Relaxed structures: Pt(001) on SnO2(100) (rutile structure)

The metal film is strained to fit the substrate, and the learned potential PET-MAD placed it. DFT then relaxed the substrate's upper half and the film's two nearest planes, with the rest of the film rigid.

The substrate's slab alone (56 O and 28 Sn atoms), relaxed in r2SCAN+rVV10:
84
Lattice="-4.746 -6.3949 0 9.4919 -9.5923 0 0 0 27.7487" pbc="T T F"
O 5.417 -14.388 5.5
O 0.672 -11.191 5.5
O 5.417 -11.191 5.5
O 0.671 -7.993 5.5
O 5.417 -7.993 5.5
O 0.672 -4.796 5.5
O 0.672 -1.598 5.5
Sn 4.809 -12.789 6.531
Sn 0.063 -9.592 6.531
Sn 4.809 -9.592 6.531
Sn -4.683 -6.394 6.531
Sn 0.063 -6.394 6.531
Sn 4.809 -6.395 6.531
Sn 0.063 -3.197 6.531
O 3.701 -14.388 7.392
O 3.701 -11.191 7.392
O -1.045 -7.993 7.392
O 3.701 -7.993 7.392
O -1.045 -4.796 7.392
O 3.701 -4.796 7.392
O -1.045 -1.598 7.392
O 6.149 -12.79 8.046
O 1.403 -9.592 8.046
O 6.149 -9.592 8.046
O -3.343 -6.395 8.046
O 1.403 -6.395 8.046
O 6.149 -6.395 8.046
O 1.403 -3.197 8.046
Sn 2.372 -11.191 8.936
Sn 7.118 -11.191 8.936
Sn -2.374 -7.993 8.936
Sn 2.372 -7.993 8.936
Sn 7.118 -7.994 8.936
Sn -2.374 -4.796 8.936
Sn 2.372 -4.796 8.936
O 3.295 -12.79 9.857
O -1.451 -9.592 9.857
O 3.295 -9.592 9.857
O 8.041 -9.592 9.857
O -1.451 -6.395 9.857
O 3.295 -6.395 9.857
O -1.451 -3.197 9.857
O 5.668 -14.388 10.386
O 0.922 -11.191 10.386
O 5.668 -11.191 10.386
O 0.922 -7.994 10.386
O 5.668 -7.994 10.386
O 0.922 -4.796 10.386
O 0.922 -1.599 10.386
Sn 4.745 -12.79 11.308
Sn -0.001 -9.592 11.308
Sn 4.745 -9.592 11.308
Sn -0.001 -6.395 11.308
Sn 4.745 -6.395 11.308
Sn -0.001 -3.197 11.308
Sn -0.001 0 11.308
O 3.776 -14.388 12.197
O 3.776 -11.191 12.197
O -0.97 -7.994 12.197
O 3.776 -7.994 12.197
O -0.97 -4.796 12.197
O 3.776 -4.796 12.197
O -0.97 -1.599 12.197
O 6.074 -12.79 12.85
O 1.328 -9.592 12.85
O 6.074 -9.592 12.85
O -3.418 -6.395 12.85
O 1.328 -6.395 12.85
O 6.074 -6.395 12.85
O 1.328 -3.197 12.85
Sn 2.436 -11.191 13.711
Sn 7.182 -11.191 13.711
Sn -2.31 -7.994 13.711
Sn 2.436 -7.994 13.711
Sn 7.182 -7.994 13.711
Sn -2.31 -4.796 13.711
Sn 2.436 -4.796 13.711
O 3.043 -12.79 14.743
O 3.043 -9.592 14.743
O 7.789 -9.592 14.743
O -1.703 -6.395 14.743
O 3.043 -6.395 14.743
O -1.703 -3.198 14.743
O 3.043 -3.198 14.743

The strained film alone (56 Pt atoms), relaxed in r2SCAN+rVV10:
56
Lattice="-4.746 -6.3949 0 9.4919 -9.5923 0 0 0 27.7487" pbc="T T F"
Pt 4.818 -14.39 17.021
Pt 1.767 -12.106 17.021
Pt 4.479 -11.649 17.021
Pt 7.191 -11.192 17.021
Pt -1.284 -9.822 17.021
Pt 1.428 -9.365 17.021
Pt 4.14 -8.908 17.021
Pt 6.852 -8.452 17.021
Pt -1.623 -7.081 17.021
Pt 1.089 -6.624 17.021
Pt 3.801 -6.168 17.021
Pt -1.962 -4.341 17.021
Pt 0.75 -3.884 17.021
Pt 0.411 -1.143 17.021
Pt 3.295 -13.243 18.959
Pt 6.007 -12.787 18.959
Pt 0.244 -10.96 18.959
Pt 2.956 -10.503 18.959
Pt 5.668 -10.046 18.959
Pt 8.38 -9.589 18.959
Pt -0.095 -8.219 18.959
Pt 2.617 -7.762 18.959
Pt 5.329 -7.305 18.959
Pt -3.146 -5.935 18.959
Pt -0.434 -5.478 18.959
Pt 2.278 -5.021 18.959
Pt -0.773 -2.738 18.959
Pt 1.939 -2.281 18.959
Pt 4.825 -14.379 20.919
Pt 1.774 -12.095 20.919
Pt 4.486 -11.639 20.919
Pt 7.198 -11.182 20.919
Pt -1.277 -9.811 20.919
Pt 1.435 -9.355 20.919
Pt 4.147 -8.898 20.919
Pt 6.859 -8.441 20.919
Pt -1.616 -7.071 20.919
Pt 1.096 -6.614 20.919
Pt 3.808 -6.157 20.919
Pt -1.955 -4.33 20.919
Pt 0.757 -3.873 20.919
Pt 0.418 -1.133 20.919
Pt 3.299 -13.237 22.882
Pt 6.011 -12.781 22.882
Pt 0.248 -10.953 22.882
Pt 2.96 -10.497 22.882
Pt 5.672 -10.04 22.882
Pt 8.384 -9.583 22.882
Pt -0.091 -8.213 22.882
Pt 2.621 -7.756 22.882
Pt 5.333 -7.299 22.882
Pt -3.142 -5.929 22.882
Pt -0.43 -5.472 22.882
Pt 2.282 -5.015 22.882
Pt -0.769 -2.731 22.882
Pt 1.943 -2.275 22.882
